Relaxed structures: P4/mmm CoPt(001) on Cmcm SnSe(010)

5 cells of CoPt(001) on 2 of SnSe(010), with [2-10] along [101]; the film is strained by +0.7% and +0.1% in the plane and −0.4% along its normal. The learned potential PET-MAD placed the film on the substrate, for up to three pairs of terminations. DFT then relaxed up to 6 Å on each side of the interface, with the rest of the substrate held and the rest of the film rigid, and the same atoms of each slab alone.

The interface (20 Co, 20 Pt, 16 Se and 16 Sn atoms), relaxed in r2SCAN+rVV10:
72
Lattice="4.2284 4.2553 0 -4.2284 4.2553 0 0 0 50.4" pbc="T T F"
Sn -3.308 4.089 7.537
Sn 0.921 4.089 7.537
Se -1.036 2.057 7.783
Se -1.036 6.312 7.783
Se -3.156 4.179 10.238
Se 1.073 4.179 10.238
Sn -1.209 1.939 10.486
Sn -1.209 6.195 10.486
Sn 1.057 2.128 13.474
Sn 1.057 6.383 13.474
Se -1.057 4.255 13.72
Se 3.171 4.255 13.72
Se 1.057 2.128 16.18
Se 1.057 6.383 16.18
Sn -1.057 4.255 16.426
Sn 3.171 4.255 16.426
Sn -3.171 4.255 19.343
Sn 1.057 4.255 19.343
Se -1.057 2.128 19.589
Se -1.057 6.383 19.589
Se -3.171 4.255 22.049
Se 1.057 4.255 22.049
Sn -1.057 2.128 22.295
Sn -1.057 6.383 22.295
Sn 1.511 2.688 25.106
Sn 1.402 6.963 25.163
Se 3.487 4.447 25.34
Se -0.795 4.724 25.544
Sn 2.322 5.832 27.847
Se 0.926 2.216 27.852
Sn -1.111 4.618 28.17
Se -0.222 7.45 28.564
Co -0.262 2.935 29.984
Co -2.732 3.774 30.037
Co 0.61 5.574 29.992
Co -1.951 6.457 29.989
Co 3.043 4.739 30.066
Pt 0.593 1.281 31.803
Pt 1.42 3.836 31.828
Pt -1.095 4.703 31.801
Pt -1.951 2.14 31.873
Pt -0.262 7.243 31.888
Co -0.254 2.994 33.68
Co -2.786 3.871 33.694
Co 3.131 4.693 33.694
Co 0.601 5.526 33.691
Co -1.962 6.38 33.675
Pt 0.592 1.292 35.529
Pt -1.945 2.143 35.529
Pt 1.438 3.845 35.529
Pt -1.099 4.696 35.529
Pt -0.254 7.249 35.529
Co -0.254 2.994 37.376
Co -2.791 3.845 37.376
Co 3.129 4.696 37.376
Co 0.592 5.547 37.376
Co -1.945 6.398 37.376
Pt 0.592 1.292 39.223
Pt -1.945 2.143 39.223
Pt 1.438 3.845 39.223
Pt -1.099 4.696 39.223
Pt -0.254 7.249 39.223
Co -0.254 2.994 41.071
Co -2.791 3.845 41.071
Co 3.129 4.696 41.071
Co 0.592 5.547 41.071
Co -1.945 6.398 41.071
Pt 0.592 1.292 42.918
Pt -1.945 2.143 42.918
Pt 1.438 3.845 42.918
Pt -1.099 4.696 42.918
Pt -0.254 7.249 42.918

The strained slab of P4/mmm CoPt(001) alone (20 Co and 20 Pt atoms), relaxed in r2SCAN+rVV10:
40
Lattice="4.2284 4.2553 0 -4.2284 4.2553 0 0 0 26.88" pbc="T T F"
Co -0.252 3.005 7.015
Co -2.789 3.856 7.015
Co 3.131 4.707 7.015
Co 0.594 5.558 7.015
Co -1.943 6.409 7.015
Pt 0.594 1.303 8.826
Pt -1.943 2.154 8.826
Pt 1.44 3.856 8.826
Pt -1.097 4.707 8.826
Pt -0.252 7.26 8.826
Co -0.252 3.005 10.663
Co -2.789 3.856 10.663
Co 3.131 4.707 10.663
Co 0.594 5.558 10.663
Co -1.943 6.409 10.663
Pt 0.594 1.303 12.516
Pt -1.943 2.154 12.516
Pt 1.44 3.856 12.516
Pt -1.097 4.707 12.516
Pt -0.252 7.26 12.516
Co -0.252 3.005 14.364
Co -2.789 3.856 14.364
Co 3.131 4.707 14.364
Co 0.594 5.558 14.364
Co -1.943 6.409 14.364
Pt 0.594 1.303 16.211
Pt -1.943 2.154 16.211
Pt 1.44 3.856 16.211
Pt -1.097 4.707 16.211
Pt -0.252 7.26 16.211
Co -0.252 3.005 18.058
Co -2.789 3.856 18.058
Co 3.131 4.707 18.058
Co 0.594 5.558 18.058
Co -1.943 6.409 18.058
Pt 0.594 1.303 19.905
Pt -1.943 2.154 19.905
Pt 1.44 3.856 19.905
Pt -1.097 4.707 19.905
Pt -0.252 7.26 19.905

The interface (20 Co, 20 Pt, 16 Se and 16 Sn atoms), relaxed in r2SCAN+rVV10:
72
Lattice="4.2284 4.2553 0 -4.2284 4.2553 0 0 0 50.4" pbc="T T F"
Sn -3.308 4.089 7.201
Sn 0.921 4.089 7.201
Se -1.036 2.057 7.447
Se -1.036 6.312 7.447
Se -3.156 4.179 9.901
Se 1.073 4.179 9.901
Sn -1.209 1.939 10.149
Sn -1.209 6.195 10.149
Sn 1.057 2.128 13.137
Sn 1.057 6.383 13.137
Se -1.057 4.255 13.384
Se 3.171 4.255 13.384
Se 1.057 2.128 15.843
Se 1.057 6.383 15.843
Sn -1.057 4.255 16.09
Sn 3.171 4.255 16.09
Sn -3.171 4.255 19.006
Sn 1.057 4.255 19.006
Se -1.057 2.128 19.252
Se -1.057 6.383 19.252
Se -3.171 4.255 21.712
Se 1.057 4.255 21.712
Sn -1.057 2.128 21.958
Sn -1.057 6.383 21.958
Sn 1.162 6.11 24.749
Sn 1.318 1.952 24.823
Se 3.036 4.111 25.192
Se -0.942 4.322 25.198
Se 1.118 6.482 27.438
Se 0.925 1.933 27.613
Sn -0.983 3.884 27.957
Sn 3.328 4.141 27.978
Pt 1.08 1.673 30.279
Pt 1.938 4.222 30.327
Pt -0.602 5.071 30.315
Pt -1.458 2.519 30.39
Pt 0.243 7.612 30.366
Co -0.581 0.804 32.104
Co 0.267 3.363 32.101
Co -2.308 4.26 32.107
Co 1.066 5.874 32.113
Co -1.473 6.739 32.106
Pt 1.078 1.658 33.991
Pt -1.456 2.513 33.973
Pt 1.937 4.213 33.987
Pt -0.607 5.059 33.99
Pt 0.24 7.611 33.981
Co -0.608 0.806 35.811
Co 0.238 3.36 35.811
Co -2.299 4.211 35.811
Co 1.083 5.913 35.811
Co -1.453 6.764 35.811
Pt 1.083 1.657 37.659
Pt -1.454 2.509 37.659
Pt 1.929 4.211 37.659
Pt -0.608 5.062 37.659
Pt 0.238 7.615 37.659
Co -0.608 0.806 39.506
Co 0.238 3.36 39.506
Co -2.299 4.211 39.506
Co 1.083 5.913 39.506
Co -1.453 6.764 39.506
Pt 1.083 1.657 41.353
Pt -1.454 2.509 41.353
Pt 1.929 4.211 41.353
Pt -0.608 5.062 41.353
Pt 0.238 7.615 41.353
Co -0.608 0.806 43.2
Co 0.238 3.36 43.2
Co -2.299 4.211 43.2
Co 1.083 5.913 43.2
Co -1.453 6.764 43.2

The strained slab of P4/mmm CoPt(001) alone (20 Co and 20 Pt atoms), relaxed in r2SCAN+rVV10:
40
Lattice="4.2284 4.2553 0 -4.2284 4.2553 0 0 0 26.88" pbc="T T F"
Pt 1.084 1.657 7.038
Pt -1.453 2.509 7.038
Pt 1.929 4.211 7.038
Pt -0.608 5.062 7.038
Pt 0.238 7.615 7.038
Co -0.608 0.806 8.783
Co 0.238 3.36 8.783
Co -2.299 4.21 8.783
Co 1.083 5.913 8.783
Co -1.453 6.764 8.783
Pt 1.083 1.657 10.696
Pt -1.454 2.508 10.696
Pt 1.929 4.21 10.696
Pt -0.608 5.061 10.696
Pt 0.238 7.615 10.696
Co -0.608 0.806 12.516
Co 0.238 3.359 12.516
Co -2.299 4.21 12.516
Co 1.083 5.912 12.516
Co -1.454 6.763 12.516
Pt 1.083 1.657 14.364
Pt -1.454 2.508 14.364
Pt 1.929 4.21 14.364
Pt -0.608 5.061 14.364
Pt 0.238 7.614 14.364
Co -0.608 0.806 16.211
Co 0.238 3.359 16.211
Co -2.299 4.21 16.211
Co 1.083 5.912 16.211
Co -1.454 6.763 16.211
Pt 1.083 1.657 18.058
Pt -1.454 2.508 18.058
Pt 1.929 4.21 18.058
Pt -0.608 5.061 18.058
Pt 0.238 7.614 18.058
Co -0.608 0.806 19.905
Co 0.238 3.359 19.905
Co -2.299 4.21 19.905
Co 1.083 5.912 19.905
Co -1.454 6.763 19.905
